Relaxed structures from a DFT study of an adlayer of Cp on Al/Sc-terminated Al3Sc(111)

They can include metastable forms and reference structures, such as a clean host or a free molecule. Learned potentials proposed many of the starting structures, and made any amorphous part.

A slab (Al84C20H20Sc28), relaxed in rev-vdW-DF2 with the first 56 atoms held:
152
Lattice="15.3199 0 0 -7.66 13.2674 0 0 0 25" pbc="T T F"
Sc 0 0 6
Al 7.66 0 6
Al 2.736 0.948 6
Al 10.396 0.948 6
Sc 5.471 1.895 6
Al 13.131 1.895 6
Al 0.547 2.843 6
Al 8.207 2.843 6
Al 3.283 3.791 6
Sc 10.943 3.791 6
Al -1.641 4.738 6
Al 6.019 4.738 6
Sc 1.094 5.686 6
Al 8.754 5.686 6
Al -3.83 6.634 6
Al 3.83 6.634 6
Al -1.094 7.581 6
Sc 6.566 7.581 6
Al 1.641 8.529 6
Al 9.301 8.529 6
Sc -3.283 9.477 6
Al 4.377 9.477 6
Al -0.547 10.424 6
Al 7.113 10.424 6
Al -5.471 11.372 6
Sc 2.189 11.372 6
Al -2.736 12.32 6
Al 4.924 12.32 6
Al 6.019 0.316 8.364
Al 13.678 0.316 8.364
Al 1.094 1.264 8.364
Sc 8.754 1.264 8.364
Al 3.83 2.211 8.364
Al 11.49 2.211 8.364
Sc -1.094 3.159 8.364
Al 6.566 3.159 8.364
Al 1.641 4.107 8.364
Al 9.301 4.107 8.364
Sc 4.377 5.054 8.364
Al 12.037 5.054 8.364
Al -0.547 6.002 8.364
Al 7.113 6.002 8.364
Al 2.189 6.95 8.364
Sc 9.848 6.95 8.364
Al -2.736 7.897 8.364
Al 4.924 7.897 8.364
Sc 0 8.845 8.364
Al 7.66 8.845 8.364
Al -4.924 9.793 8.364
Al 2.736 9.793 8.364
Al -2.189 10.74 8.364
Sc 5.471 10.74 8.364
Al 0.547 11.688 8.364
Al 8.207 11.688 8.364
Sc -4.377 12.636 8.364
Al 3.283 12.636 8.364
Sc 12.046 0.634 10.717
Al 7.152 1.57 10.748
Sc 2.186 2.527 10.726
Al 4.911 3.508 10.746
Sc 7.657 4.418 10.723
Sc -2.194 6.329 10.722
Sc 3.286 8.216 10.711
Sc 8.758 10.121 10.72
Sc -1.095 12.006 10.727
Al 4.351 0.605 10.771
Al -0.56 1.618 10.752
Al 9.86 2.55 10.8
Al 12.571 3.478 10.812
Al 0.011 4.435 10.808
Al 2.718 5.369 10.803
Al 10.404 5.363 10.803
Al 5.489 6.328 10.811
Al 0.549 7.251 10.822
Al 8.191 7.286 10.793
Al -4.406 8.202 10.751
Al -1.588 9.159 10.767
Al 6.03 9.156 10.811
Al 1.101 10.122 10.825
Al -3.84 11.095 10.769
Al 3.811 11.072 10.804
Al 6.542 11.973 10.757
Al -5.979 12.95 10.772
Al 1.645 12.946 10.813
Sc 0.011 0.001 13.048
Al 10.335 1 13.045
Sc 5.463 1.888 13.045
Al -1.611 4.681 13.048
Al 8.781 5.78 13.023
Al 3.849 6.569 13.036
Sc -3.285 9.5 13.05
Al 7.63 0.088 13.132
Al 0.487 2.774 13.127
Al 8.159 2.792 13.149
Al 3.375 3.772 13.117
Al -3.855 6.737 13.12
Al 1.58 8.531 13.085
Al 9.369 8.535 13.147
Al 4.407 9.554 13.052
Al -0.596 10.373 13.149
Al 7.095 10.503 13.142
Al 13.189 1.891 13.174
Al 5.974 4.686 13.154
Al -1.105 7.642 13.193
Al 4.995 12.314 13.151
Al 2.737 0.939 13.301
Al -5.463 11.392 13.301
Al -2.752 12.33 13.302
Sc 10.921 3.838 13.574
Sc 1.111 5.636 13.603
Sc 6.557 7.601 13.588
Sc 2.167 11.401 13.585
C 11.679 4.892 15.746
C 10.267 5.037 15.723
H 8.681 0.237 15.813
H 0.892 3.186 15.807
C 9.689 3.743 15.798
C 1.032 4.265 15.758
H 3.256 4.452 15.805
C 2.282 4.937 15.76
H -2.938 5.721 15.79
H 9.746 5.989 15.752
C 7.114 6.566 15.832
C 5.705 6.718 15.811
C 7.696 7.864 15.843
C 5.412 8.105 15.79
C 6.645 8.816 15.817
C 0.935 11.27 15.805
C 2.956 12.366 15.78
C 1.546 12.552 15.764
H 3.721 13.136 15.838
C 10.748 2.799 15.88
H 8.628 3.513 15.886
C 11.976 3.505 15.853
C 0.009 5.247 15.855
H 7.634 5.619 15.937
H 4.983 5.91 15.887
C 2.031 6.333 15.85
C 0.625 6.523 15.917
H 8.754 8.098 15.947
H 4.42 8.539 15.855
H 6.763 9.895 15.9
C 1.967 10.293 15.861
C 3.212 10.972 15.851
H -0.134 11.08 15.888
H 10.628 1.733 16.034
H 12.964 3.064 15.97
H -1.049 5.045 15.972
H 2.786 7.107 15.957
H 1.818 9.224 15.985
H 4.199 10.536 15.965
H 0.109 7.471 16.057

A slab (Al84C25H25Sc28), relaxed in rev-vdW-DF2 with the first 56 atoms held:
162
Lattice="15.3199 0 0 -7.66 13.2674 0 0 0 25" pbc="T T F"
Sc 0 0 6
Al 7.66 0 6
Al 2.736 0.948 6
Al 10.396 0.948 6
Sc 5.471 1.895 6
Al 13.131 1.895 6
Al 0.547 2.843 6
Al 8.207 2.843 6
Al 3.283 3.791 6
Sc 10.943 3.791 6
Al -1.641 4.738 6
Al 6.019 4.738 6
Sc 1.094 5.686 6
Al 8.754 5.686 6
Al -3.83 6.634 6
Al 3.83 6.634 6
Al -1.094 7.581 6
Sc 6.566 7.581 6
Al 1.641 8.529 6
Al 9.301 8.529 6
Sc -3.283 9.477 6
Al 4.377 9.477 6
Al -0.547 10.424 6
Al 7.113 10.424 6
Al -5.471 11.372 6
Sc 2.189 11.372 6
Al -2.736 12.32 6
Al 4.924 12.32 6
Al 6.019 0.316 8.364
Al 13.678 0.316 8.364
Al 1.094 1.264 8.364
Sc 8.754 1.264 8.364
Al 3.83 2.211 8.364
Al 11.49 2.211 8.364
Sc -1.094 3.159 8.364
Al 6.566 3.159 8.364
Al 1.641 4.107 8.364
Al 9.301 4.107 8.364
Sc 4.377 5.054 8.364
Al 12.037 5.054 8.364
Al -0.547 6.002 8.364
Al 7.113 6.002 8.364
Al 2.189 6.95 8.364
Sc 9.848 6.95 8.364
Al -2.736 7.897 8.364
Al 4.924 7.897 8.364
Sc 0 8.845 8.364
Al 7.66 8.845 8.364
Al -4.924 9.793 8.364
Al 2.736 9.793 8.364
Al -2.189 10.74 8.364
Sc 5.471 10.74 8.364
Al 0.547 11.688 8.364
Al 8.207 11.688 8.364
Sc -4.377 12.636 8.364
Al 3.283 12.636 8.364
Sc 12.037 0.637 10.701
Al 7.149 1.562 10.747
Sc 2.196 2.53 10.722
Sc 7.656 4.413 10.72
Sc -2.185 6.322 10.714
Sc 3.289 8.223 10.707
Al -1.597 9.155 10.748
Sc 8.763 10.1 10.717
Sc -1.099 12.001 10.726
Al 4.364 0.603 10.751
Al -0.532 1.558 10.789
Al 9.854 2.538 10.812
Al 4.908 3.531 10.767
Al 12.569 3.475 10.797
Al 0.009 4.437 10.804
Al 2.73 5.377 10.826
Al 10.404 5.356 10.815
Al 5.483 6.325 10.834
Al 0.555 7.245 10.797
Al 8.197 7.264 10.813
Al -4.401 8.166 10.758
Al 6.035 9.149 10.802
Al 1.1 10.123 10.813
Al -3.834 11.086 10.752
Al 3.821 11.073 10.812
Al 6.58 12.022 10.803
Al 1.637 12.925 10.788
Al -6.025 12.951 10.833
Al 10.315 0.908 13.028
Sc 5.477 1.893 13.044
Al 0.482 2.857 13.035
Al -1.664 4.669 13.05
Al 1.572 8.517 13.045
Sc -3.27 9.471 13.04
Al 4.427 9.537 13.047
Al 7.068 10.477 13.042
Al 7.636 0.064 13.149
Al 2.854 0.924 13.122
Al 13.196 1.91 13.07
Al 8.141 2.779 13.116
Al 8.796 5.736 13.059
Al 3.854 6.59 13.096
Al -1.115 7.649 13.138
Al 9.396 8.507 13.14
Al -0.598 10.363 13.133
Al -5.363 11.345 13.139
Al 4.965 12.297 13.104
Al 3.356 3.788 13.176
Al 5.978 4.708 13.195
Al -3.847 6.67 13.194
Al -2.723 12.314 13.307
Sc 10.91 3.737 13.601
Sc 1.069 5.676 13.618
Sc 6.597 7.619 13.63
Sc 2.163 11.351 13.624
Sc 0.079 0.006 13.659
H 9.435 1.697 15.713
C 10.076 2.574 15.714
C 0.959 1.056 15.801
H 12.136 1.716 15.841
H 1.546 1.969 15.821
C 11.493 2.59 15.792
H -0.13 3.627 15.841
C 9.618 3.915 15.775
H 8.57 4.203 15.821
C 0.381 4.583 15.801
C -0.244 5.86 15.772
H -1.312 6.066 15.795
C 7.743 8.302 15.796
H 8.714 8.793 15.844
C 6.475 8.94 15.794
H 6.297 10.01 15.823
C 2.22 10.069 15.808
C 0.981 10.77 15.805
H -5.112 12.747 15.768
C -6.169 13.007 15.77
C -0.45 0.952 15.945
C 11.909 3.943 15.919
C 1.784 4.783 15.881
C 10.753 4.763 15.91
C 2.026 6.183 15.911
C 6.125 6.672 15.931
C 0.773 6.846 15.851
C 7.524 6.902 15.883
H 0.591 7.912 15.936
C 5.476 7.935 15.868
H 2.35 8.993 15.86
H -0.011 10.325 15.855
C 3.264 11.025 15.88
C 8.071 12.094 15.88
C 1.266 12.159 15.863
C 2.679 12.317 15.904
H 2.542 4.011 15.991
H 10.738 5.842 16.05
H 8.303 6.156 15.992
H 2.998 6.645 16.049
H 4.411 8.12 15.961
H 4.321 10.799 15.978
H 8.174 11.017 15.966
C 6.869 12.845 15.992
H 0.525 12.95 15.956
H 3.217 13.25 16.036
H 14.182 1.782 16.076
H -2.391 4.278 16.078
H 5.638 5.707 16.058
H 5.871 12.445 16.158

A slab (Al84C25H25Sc28), relaxed in rev-vdW-DF2 with the first 56 atoms held:
162
Lattice="15.3199 0 0 -7.66 13.2674 0 0 0 25" pbc="T T F"
Sc 0 0 6
Al 7.66 0 6
Al 2.736 0.948 6
Al 10.396 0.948 6
Sc 5.471 1.895 6
Al 13.131 1.895 6
Al 0.547 2.843 6
Al 8.207 2.843 6
Al 3.283 3.791 6
Sc 10.943 3.791 6
Al -1.641 4.738 6
Al 6.019 4.738 6
Sc 1.094 5.686 6
Al 8.754 5.686 6
Al -3.83 6.634 6
Al 3.83 6.634 6
Al -1.094 7.581 6
Sc 6.566 7.581 6
Al 1.641 8.529 6
Al 9.301 8.529 6
Sc -3.283 9.477 6
Al 4.377 9.477 6
Al -0.547 10.424 6
Al 7.113 10.424 6
Al -5.471 11.372 6
Sc 2.189 11.372 6
Al -2.736 12.32 6
Al 4.924 12.32 6
Al 6.019 0.316 8.364
Al 13.678 0.316 8.364
Al 1.094 1.264 8.364
Sc 8.754 1.264 8.364
Al 3.83 2.211 8.364
Al 11.49 2.211 8.364
Sc -1.094 3.159 8.364
Al 6.566 3.159 8.364
Al 1.641 4.107 8.364
Al 9.301 4.107 8.364
Sc 4.377 5.054 8.364
Al 12.037 5.054 8.364
Al -0.547 6.002 8.364
Al 7.113 6.002 8.364
Al 2.189 6.95 8.364
Sc 9.848 6.95 8.364
Al -2.736 7.897 8.364
Al 4.924 7.897 8.364
Sc 0 8.845 8.364
Al 7.66 8.845 8.364
Al -4.924 9.793 8.364
Al 2.736 9.793 8.364
Al -2.189 10.74 8.364
Sc 5.471 10.74 8.364
Al 0.547 11.688 8.364
Al 8.207 11.688 8.364
Sc -4.377 12.636 8.364
Al 3.283 12.636 8.364
Sc 12.045 0.631 10.702
Sc 2.188 2.541 10.706
Al -0.021 4.401 10.743
Sc 7.662 4.424 10.719
Sc -2.186 6.317 10.72
Al 8.248 7.259 10.749
Sc 3.277 8.215 10.736
Sc 8.753 10.107 10.721
Sc -1.098 12.015 10.701
Al 4.387 0.666 10.795
Al -0.537 1.574 10.809
Al 7.114 1.588 10.819
Al 9.873 2.533 10.815
Al 4.931 3.472 10.829
Al 12.567 3.49 10.792
Al 2.781 5.372 10.762
Al 10.399 5.366 10.821
Al 5.446 6.302 10.753
Al 0.523 7.31 10.756
Al -4.365 8.239 10.794
Al -1.662 9.162 10.819
Al 6.004 9.203 10.752
Al 1.096 10.119 10.825
Al -3.829 11.049 10.803
Al 3.813 11.055 10.807
Al 6.577 12.012 10.819
Al 1.659 12.938 10.816
Al -6.038 12.971 10.785
Al 13.152 1.976 13.031
Sc 1.098 5.7 13.043
Al 11.427 6.713 13.038
Sc 6.556 7.592 13.042
Al -5.471 11.478 13.031
Al -2.794 12.373 13.04
Al 7.729 0.019 13.076
Al 2.762 0.924 13.059
Al 10.372 0.948 13.129
Al 8.284 2.799 13.056
Al 0.541 2.93 13.132
Al -1.547 4.724 13.117
Al 5.979 4.838 13.139
Al 1.559 8.461 13.119
Al 9.241 8.468 13.139
Al 4.47 9.47 13.124
Al -0.565 10.373 13.077
Al 4.927 12.258 13.056
Al 3.262 3.879 13.162
Al 8.719 5.757 13.155
Al -1.072 7.583 13.209
Al 7.075 10.394 13.175
Al 3.827 6.638 13.297
Sc 15.293 0.04 13.613
Sc 5.496 1.935 13.603
Sc 10.97 3.855 13.627
Sc -3.344 9.534 13.639
Sc 2.19 11.307 13.647
C 11.511 5.189 15.723
H -3.408 6.197 15.72
H 2.986 8.871 15.716
C -4.711 9.945 15.746
C 2.628 9.899 15.729
H -5.774 10.178 15.737
C 0.696 1.051 15.818
C 14.607 1.21 15.76
H 7.811 1.432 15.812
C 6.761 1.708 15.784
H -1.238 2.156 15.787
C 4.813 2.926 15.845
C 6.231 3.027 15.771
H -1.933 4.005 15.832
H 6.805 3.951 15.813
C 12.301 4.014 15.784
C 10.145 4.81 15.838
H 0.42 9.628 15.826
C 1.269 10.306 15.802
C -3.638 10.876 15.779
C 3.439 11.06 15.848
H -3.733 11.957 15.781
C 6.354 13.19 15.802
C 5.677 0.797 15.852
C 4.473 1.551 15.894
H 1.415 1.865 15.885
C 11.427 2.902 15.921
H 4.123 3.763 15.935
H 9.295 5.485 15.916
C -4.162 8.644 15.877
C -2.429 10.149 15.916
H 4.523 11.052 15.911
C 7.399 12.229 15.899
C -6.688 12.929 15.913
H 5.289 12.99 15.858
H 3.474 1.146 16.024
C 10.098 3.398 15.962
H 10.572 7.735 15.969
C -2.751 8.766 15.976
H -1.442 10.583 16.043
H 7.269 11.156 16.025
C 1.239 11.717 15.952
C 2.582 12.183 15.981
H -1.894 12.987 15.952
H 11.728 1.868 16.066
H 9.204 2.809 16.137
H -2.041 7.958 16.145
H 0.353 12.328 16.099
H -5.71 12.484 16.058
H 2.888 13.213 16.148

A slab (Al84C25H25Sc28), relaxed in rev-vdW-DF2 with the first 56 atoms held:
162
Lattice="15.3199 0 0 -7.66 13.2674 0 0 0 25" pbc="T T F"
Sc 0 0 6
Al 7.66 0 6
Al 2.736 0.948 6
Al 10.396 0.948 6
Sc 5.471 1.895 6
Al 13.131 1.895 6
Al 0.547 2.843 6
Al 8.207 2.843 6
Al 3.283 3.791 6
Sc 10.943 3.791 6
Al -1.641 4.738 6
Al 6.019 4.738 6
Sc 1.094 5.686 6
Al 8.754 5.686 6
Al -3.83 6.634 6
Al 3.83 6.634 6
Al -1.094 7.581 6
Sc 6.566 7.581 6
Al 1.641 8.529 6
Al 9.301 8.529 6
Sc -3.283 9.477 6
Al 4.377 9.477 6
Al -0.547 10.424 6
Al 7.113 10.424 6
Al -5.471 11.372 6
Sc 2.189 11.372 6
Al -2.736 12.32 6
Al 4.924 12.32 6
Al 6.019 0.316 8.364
Al 13.678 0.316 8.364
Al 1.094 1.264 8.364
Sc 8.754 1.264 8.364
Al 3.83 2.211 8.364
Al 11.49 2.211 8.364
Sc -1.094 3.159 8.364
Al 6.566 3.159 8.364
Al 1.641 4.107 8.364
Al 9.301 4.107 8.364
Sc 4.377 5.054 8.364
Al 12.037 5.054 8.364
Al -0.547 6.002 8.364
Al 7.113 6.002 8.364
Al 2.189 6.95 8.364
Sc 9.848 6.95 8.364
Al -2.736 7.897 8.364
Al 4.924 7.897 8.364
Sc 0 8.845 8.364
Al 7.66 8.845 8.364
Al -4.924 9.793 8.364
Al 2.736 9.793 8.364
Al -2.189 10.74 8.364
Sc 5.471 10.74 8.364
Al 0.547 11.688 8.364
Al 8.207 11.688 8.364
Sc -4.377 12.636 8.364
Al 3.283 12.636 8.364
Sc 12.035 0.641 10.718
Sc 2.186 2.526 10.705
Al 9.822 2.499 10.75
Sc 7.655 4.428 10.738
Sc -2.195 6.318 10.723
Al 5.437 6.298 10.75
Sc 3.289 8.225 10.714
Al 6.013 9.21 10.75
Sc 8.761 10.113 10.724
Sc -1.088 12.001 10.687
Al 4.404 0.646 10.811
Al -0.546 1.566 10.81
Al 7.104 1.586 10.816
Al 4.925 3.471 10.826
Al 12.627 3.469 10.75
Al 0.008 4.448 10.804
Al 2.719 5.384 10.815
Al 10.374 5.404 10.752
Al 0.554 7.25 10.789
Al 8.238 7.259 10.751
Al -4.372 8.224 10.828
Al -1.664 9.168 10.788
Al 1.105 10.124 10.806
Al -3.815 11.056 10.816
Al 3.825 11.068 10.813
Al 6.583 12.017 10.815
Al 1.65 12.944 10.82
Al -6.023 12.964 10.808
Al 0.478 2.889 13.034
Sc 10.932 3.793 13.037
Sc 6.561 7.591 13.039
Al -1.068 7.657 13.038
Al 1.571 8.527 13.036
Al 7.689 0.04 13.08
Al 2.819 0.925 13.072
Al 8.305 2.82 13.118
Al 3.283 3.864 13.081
Al -1.709 4.682 13.146
Al 5.973 4.858 13.11
Al 11.413 6.566 13.137
Al 9.232 8.456 13.131
Al 4.47 9.475 13.126
Al -0.556 10.385 13.058
Al -5.42 11.449 13.051
Al 4.969 12.272 13.056
Al -2.746 12.365 13.114
Al 10.377 1.001 13.173
Al 13.103 1.968 13.152
Al 3.864 6.639 13.188
Al 7.085 10.391 13.184
Al 8.751 5.7 13.288
Sc 0.014 0.038 13.611
Sc 5.516 1.989 13.65
Sc -3.334 9.451 13.607
Sc 2.2 11.352 13.599
Sc 1.043 5.705 13.668
C 6.42 3.234 15.697
H 7.091 4.092 15.664
C 14.528 1.003 15.827
C 0.612 1.223 15.768
C 6.817 1.876 15.831
H 1.115 2.183 15.798
C 5.004 3.286 15.793
H 4.417 4.2 15.811
C -0.276 6.013 15.815
H -1.329 6.279 15.833
H -3.573 7.042 15.846
C -3.513 8.128 15.782
H 9.647 8.72 15.824
C -4.626 9.015 15.768
H 2.639 8.973 15.786
C 2.447 10.042 15.757
C -4.127 10.341 15.844
C 1.185 10.691 15.834
H 4.519 10.836 15.82
C 3.453 11.042 15.78
C -6.405 13.227 15.811
H 7.849 1.538 15.88
H 13.758 1.768 15.904
H -0.376 3.792 15.898
C 0.232 4.69 15.854
C 1.646 4.764 15.94
C 0.826 6.906 15.891
C -2.333 8.911 15.869
H 0.216 10.207 15.917
C -2.709 10.278 15.898
H -4.728 11.236 15.947
C 1.414 12.088 15.894
C 7.914 12.221 15.881
C 2.818 12.311 15.857
C 6.651 12.872 15.897
H -5.331 13.078 15.86
H 10.972 0.007 15.963
C 5.649 1.09 15.998
C 4.526 1.963 15.974
C 2.015 6.136 15.964
H 0.763 7.986 15.965
H -1.324 8.529 15.982
H -2.034 11.121 16.025
H 8.08 11.152 15.997
H 5.689 12.393 16.032
H 0.648 12.845 16.031
H 3.492 1.675 16.145
H 2.322 3.923 16.062
H 3.024 6.523 16.093
H 5.616 0.019 16.18

A slab (Al84C25H25Sc28), relaxed in rev-vdW-DF2 with the first 56 atoms held:
162
Lattice="15.3199 0 0 -7.66 13.2674 0 0 0 25" pbc="T T F"
Sc 0 0 6
Al 7.66 0 6
Al 2.736 0.948 6
Al 10.396 0.948 6
Sc 5.471 1.895 6
Al 13.131 1.895 6
Al 0.547 2.843 6
Al 8.207 2.843 6
Al 3.283 3.791 6
Sc 10.943 3.791 6
Al -1.641 4.738 6
Al 6.019 4.738 6
Sc 1.094 5.686 6
Al 8.754 5.686 6
Al -3.83 6.634 6
Al 3.83 6.634 6
Al -1.094 7.581 6
Sc 6.566 7.581 6
Al 1.641 8.529 6
Al 9.301 8.529 6
Sc -3.283 9.477 6
Al 4.377 9.477 6
Al -0.547 10.424 6
Al 7.113 10.424 6
Al -5.471 11.372 6
Sc 2.189 11.372 6
Al -2.736 12.32 6
Al 4.924 12.32 6
Al 6.019 0.316 8.364
Al 13.678 0.316 8.364
Al 1.094 1.264 8.364
Sc 8.754 1.264 8.364
Al 3.83 2.211 8.364
Al 11.49 2.211 8.364
Sc -1.094 3.159 8.364
Al 6.566 3.159 8.364
Al 1.641 4.107 8.364
Al 9.301 4.107 8.364
Sc 4.377 5.054 8.364
Al 12.037 5.054 8.364
Al -0.547 6.002 8.364
Al 7.113 6.002 8.364
Al 2.189 6.95 8.364
Sc 9.848 6.95 8.364
Al -2.736 7.897 8.364
Al 4.924 7.897 8.364
Sc 0 8.845 8.364
Al 7.66 8.845 8.364
Al -4.924 9.793 8.364
Al 2.736 9.793 8.364
Al -2.189 10.74 8.364
Sc 5.471 10.74 8.364
Al 0.547 11.688 8.364
Al 8.207 11.688 8.364
Sc -4.377 12.636 8.364
Al 3.283 12.636 8.364
Sc 12.037 0.634 10.694
Al 7.154 1.565 10.748
Sc 2.189 2.534 10.726
Sc 7.663 4.417 10.726
Sc -2.189 6.328 10.71
Sc 3.29 8.219 10.71
Sc 8.763 10.115 10.717
Sc -1.097 12.004 10.731
Al 4.359 0.606 10.755
Al -0.549 1.564 10.799
Al 9.86 2.545 10.809
Al 4.916 3.525 10.757
Al 12.568 3.479 10.807
Al 0.003 4.442 10.807
Al 2.725 5.375 10.814
Al 10.403 5.365 10.817
Al 5.489 6.325 10.822
Al 0.554 7.252 10.811
Al 8.189 7.283 10.792
Al -4.403 8.185 10.755
Al -1.586 9.158 10.76
Al 6.032 9.152 10.794
Al 1.102 10.123 10.822
Al -3.832 11.092 10.751
Al 3.812 11.073 10.794
Al 6.582 12.024 10.791
Al 1.641 12.943 10.814
Al -6.025 12.96 10.828
Sc 5.482 1.894 13.042
Al 0.461 2.844 13.031
Al 8.763 5.795 13.032
Sc -3.268 9.488 13.042
Al 4.411 9.553 13.036
Al 7.059 10.465 13.031
Al 7.638 0.069 13.15
Al 2.84 0.933 13.139
Al 10.342 0.983 13.06
Al 13.135 1.938 13.105
Al 8.156 2.774 13.128
Al 3.378 3.78 13.145
Al -1.655 4.686 13.065
Al 3.855 6.576 13.062
Al -3.845 6.722 13.143
Al 1.581 8.527 13.075
Al -5.364 11.365 13.137
Al 4.963 12.293 13.059
Al 5.987 4.706 13.184
Al -1.108 7.64 13.173
Al 9.378 8.534 13.163
Al -0.586 10.369 13.151
Al -2.731 12.327 13.309
Sc 0.053 0.004 13.625
Sc 10.887 3.84 13.627
Sc 1.094 5.66 13.615
Sc 6.556 7.619 13.636
Sc 2.18 11.39 13.613
C 9.509 4.308 15.712
H 8.46 4.593 15.694
C 1.273 0.532 15.8
C 9.98 2.974 15.832
H 1.855 3.363 15.802
H -0.723 4.159 15.834
C 1.496 4.389 15.771
C 0.141 4.813 15.802
C 10.634 5.176 15.785
C 2.314 5.545 15.842
H 10.617 6.264 15.812
C 5.327 7.514 15.848
C 7.354 8.595 15.831
C 5.946 8.788 15.8
H 5.423 9.738 15.826
C 2.644 10.302 15.847
C 1.255 10.597 15.837
C 1.106 12.01 15.825
C -6.602 12.393 15.798
C 2.407 12.585 15.84
C 14.328 0.158 15.909
H 10.304 0.372 15.928
H 2.244 1.021 15.861
C 0.005 1.167 15.874
H 9.337 2.102 15.897
C 11.793 4.377 15.935
H 3.397 5.526 15.919
C 0.12 6.229 15.88
C 6.348 6.528 15.921
C 1.467 6.682 15.904
C 7.597 7.2 15.915
H 4.258 7.341 15.921
H 3.092 9.317 15.933
H 8.116 9.369 15.888
H 0.444 9.875 15.909
C 3.354 11.532 15.858
H -5.823 11.634 15.856
C 7.319 12.166 15.871
H 0.163 12.549 15.902
H 13.26 0.321 16.033
H -0.173 2.23 15.981
C 11.393 3.013 15.962
H 6.193 5.458 16.045
H 8.572 6.747 16.041
H -0.766 6.852 15.987
H 1.78 7.712 16.041
H 6.839 11.201 15.977
H 4.429 11.65 15.95
H 12.048 2.163 16.133
H -2.527 4.764 16.093

A slab (Al84C30H30Sc28), relaxed in rev-vdW-DF2 with the first 56 atoms held:
172
Lattice="15.3199 0 0 -7.66 13.2674 0 0 0 25" pbc="T T F"
Sc 0 0 6
Al 7.66 0 6
Al 2.736 0.948 6
Al 10.396 0.948 6
Sc 5.471 1.895 6
Al 13.131 1.895 6
Al 0.547 2.843 6
Al 8.207 2.843 6
Al 3.283 3.791 6
Sc 10.943 3.791 6
Al -1.641 4.738 6
Al 6.019 4.738 6
Sc 1.094 5.686 6
Al 8.754 5.686 6
Al -3.83 6.634 6
Al 3.83 6.634 6
Al -1.094 7.581 6
Sc 6.566 7.581 6
Al 1.641 8.529 6
Al 9.301 8.529 6
Sc -3.283 9.477 6
Al 4.377 9.477 6
Al -0.547 10.424 6
Al 7.113 10.424 6
Al -5.471 11.372 6
Sc 2.189 11.372 6
Al -2.736 12.32 6
Al 4.924 12.32 6
Al 6.019 0.316 8.364
Al 13.678 0.316 8.364
Al 1.094 1.264 8.364
Sc 8.754 1.264 8.364
Al 3.83 2.211 8.364
Al 11.49 2.211 8.364
Sc -1.094 3.159 8.364
Al 6.566 3.159 8.364
Al 1.641 4.107 8.364
Al 9.301 4.107 8.364
Sc 4.377 5.054 8.364
Al 12.037 5.054 8.364
Al -0.547 6.002 8.364
Al 7.113 6.002 8.364
Al 2.189 6.95 8.364
Sc 9.848 6.95 8.364
Al -2.736 7.897 8.364
Al 4.924 7.897 8.364
Sc 0 8.845 8.364
Al 7.66 8.845 8.364
Al -4.924 9.793 8.364
Al 2.736 9.793 8.364
Al -2.189 10.74 8.364
Sc 5.471 10.74 8.364
Al 0.547 11.688 8.364
Al 8.207 11.688 8.364
Sc -4.377 12.636 8.364
Al 3.283 12.636 8.364
Sc 12.043 0.632 10.699
Sc 2.185 2.537 10.696
Sc 7.658 4.423 10.726
Sc -2.194 6.315 10.698
Sc 3.277 8.221 10.724
Sc 8.756 10.111 10.726
Sc -1.095 12.008 10.691
Al 4.382 0.656 10.816
Al -0.543 1.564 10.788
Al 7.107 1.583 10.815
Al 9.87 2.531 10.809
Al 4.933 3.464 10.81
Al 12.564 3.484 10.782
Al 0.013 4.439 10.791
Al 2.725 5.382 10.822
Al 10.395 5.366 10.823
Al 5.435 6.291 10.755
Al 0.535 7.249 10.804
Al 8.249 7.258 10.751
Al -4.369 8.236 10.807
Al -1.666 9.161 10.808
Al 6.006 9.207 10.752
Al 1.092 10.117 10.823
Al -3.827 11.056 10.82
Al 3.809 11.057 10.803
Al 6.574 12.009 10.828
Al 1.656 12.937 10.811
Al -6.033 12.973 10.799
Al 13.148 1.968 13.029
Al 0.483 2.849 13.03
Al 8.282 2.787 13.044
Al -1.613 4.689 13.028
Sc 6.56 7.589 13.039
Al 1.542 8.493 13.044
Al -5.472 11.489 13.045
Al 7.716 0.018 13.069
Al 2.763 0.941 13.117
Al 10.363 0.929 13.122
Al 3.335 3.829 13.064
Al 5.978 4.833 13.14
Al 11.432 6.697 13.062
Al -1.118 7.636 13.125
Al 9.241 8.464 13.14
Al 4.462 9.472 13.143
Al -0.591 10.373 13.073
Al 4.901 12.253 13.059
Al -2.778 12.381 13.072
Al 8.724 5.756 13.16
Al 3.882 6.633 13.174
Al 7.071 10.383 13.17
Sc 15.271 0.012 13.65
Sc 10.943 3.832 13.649
Sc 5.524 1.94 13.665
Sc 1.093 5.671 13.667
Sc -3.363 9.535 13.688
Sc 2.167 11.306 13.665
H 7.215 3.804 15.748
H 2.867 8.888 15.744
H 9.462 10.131 15.719
C 14.506 1.097 15.804
H 7.824 1.162 15.812
C 6.826 1.591 15.813
H 13.953 2.029 15.835
C 6.511 2.975 15.765
C 12.207 3.946 15.837
C 0.492 4.521 15.841
C 1.901 4.648 15.84
C 11.388 5.101 15.798
H 11.75 6.123 15.824
H 0.285 9.713 15.774
C -4.79 9.925 15.757
C 2.515 9.916 15.762
C 1.163 10.352 15.791
C -3.741 10.881 15.806
H -3.859 11.96 15.782
H 5.198 12.871 15.808
C 6.264 13.073 15.789
C 0.593 0.947 15.905
C 11.363 2.808 15.917
C 5.103 3.104 15.886
C 10.021 3.264 15.945
H -0.048 3.583 15.88
H 2.601 3.82 15.879
H -2.032 3.952 15.891
C 10.031 4.681 15.868
C -0.07 5.822 15.905
C 2.219 6.032 15.917
C -4.213 8.638 15.911
C 3.343 11.059 15.904
C 1.157 11.761 15.939
C 7.311 12.117 15.894
C 5.616 0.868 15.952
H 1.314 1.753 16.011
C 4.547 1.804 15.997
H 11.69 1.778 16.032
H 4.58 4.052 15.958
H 9.164 5.334 15.95
H -1.127 6.057 15.993
H 3.218 6.453 16.014
C 0.998 6.753 15.96
H 10.538 7.717 15.992
C -2.81 8.796 16.044
C -2.519 10.185 15.979
H 4.424 11.026 15.995
H 7.185 11.041 15.992
C 2.507 12.201 16.009
C -6.783 12.827 15.97
H 9.148 2.641 16.089
H 0.893 7.821 16.099
H -1.545 10.645 16.118
H -5.805 12.391 16.133
H 0.272 12.377 16.061
H -2.125 13.061 16.085
H 3.501 1.561 16.163
H -2.086 8.008 16.236
H 2.829 13.224 16.187
